Relaxed crystal structures

LiNbO3 (R-3), relaxed in HSE06:
{"group": "R-3", "cell": {"a": 5.198, "c": 14.296}, "sites": [["Li", "6c", 0, 0, 0.143], ["Nb", "6c", 0, 0, 0.3553], ["O", "18f", 0.0315, 0.3183, 0.2564]]}

LiAsO3 (R-3), relaxed in HSE06:
{"group": "R-3", "cell": {"a": 4.801, "c": 14.3}, "sites": [["Li", "6c", 0, 0, 0.1312], ["As", "6c", 0, 0, 0.3379], ["O", "18f", 0.0072, 0.3765, 0.9286]]}

LiAsO3 (R3c), no spin, relaxed in HSE06:
{"group": "R3c", "cell": {"a": 4.828, "c": 12.498}, "sites": [["Li", "6a", 0, 0, 0], ["As", "6a", 0, 0, 0.2162], ["O", "18b", 0.0542, 0.3428, 0.2904]]}

Li2SnTeO6 (Pnn2), relaxed in HSE06:
{"group": "Pnn2", "cell": {"a": 4.92, "b": 5.197, "c": 8.527}, "sites": [["Li", "2a", 0, 0, 0], ["Li", "2b", 0, 0.5, 0.3774], ["Sn", "2a", 0, 0, 0.5907], ["Te", "2b", 0, 0.5, 0.7818], ["O", "4c", 0.2062, 0.1893, 0.774], ["O", "4c", 0.2052, 0.6616, 0.6141], ["O", "4c", 0.2663, 0.1575, 0.434]]}

LiSbO3 (Pnna), relaxed in HSE06:
{"group": "Pnna", "cell": {"a": 5.186, "b": 4.9, "c": 8.502}, "sites": [["Li", "4c", 0.25, 0, 0.19], ["Sb", "4c", 0.25, 0, 0.5948], ["O", "4d", 0.594, 0.25, 0.25], ["O", "8e", 0.0749, 0.2053, 0.4197]]}

LiScSi2O6 (C2/c), relaxed in HSE06:
{"group": "C2/c", "cell": {"a": 9.805, "b": 9.005, "c": 5.366, "beta": 110.63}, "sites": [["Li", "4e", 0, 0.2573, 0.25], ["Sc", "4e", 0, 0.6076, 0.25], ["Si", "8f", 0.2005, 0.0864, 0.7216], ["O", "8f", 0.121, 0.4163, 0.1577], ["O", "8f", 0.1268, 0.2471, 0.6498], ["O", "8f", 0.1469, 0.0094, 0.9465]]}

LiAlSi2O6 (C2/c), relaxed in HSE06:
{"group": "C2/c", "cell": {"a": 9.521, "b": 8.386, "c": 5.221, "beta": 110.6}, "sites": [["Li", "4e", 0, 0.2304, 0.25], ["Al", "4e", 0, 0.5939, 0.25], ["Si", "8f", 0.2067, 0.0934, 0.7417], ["O", "8f", 0.1093, 0.4171, 0.1413], ["O", "8f", 0.1345, 0.2665, 0.7009], ["O", "8f", 0.1452, 0.0172, 0.4353]]}
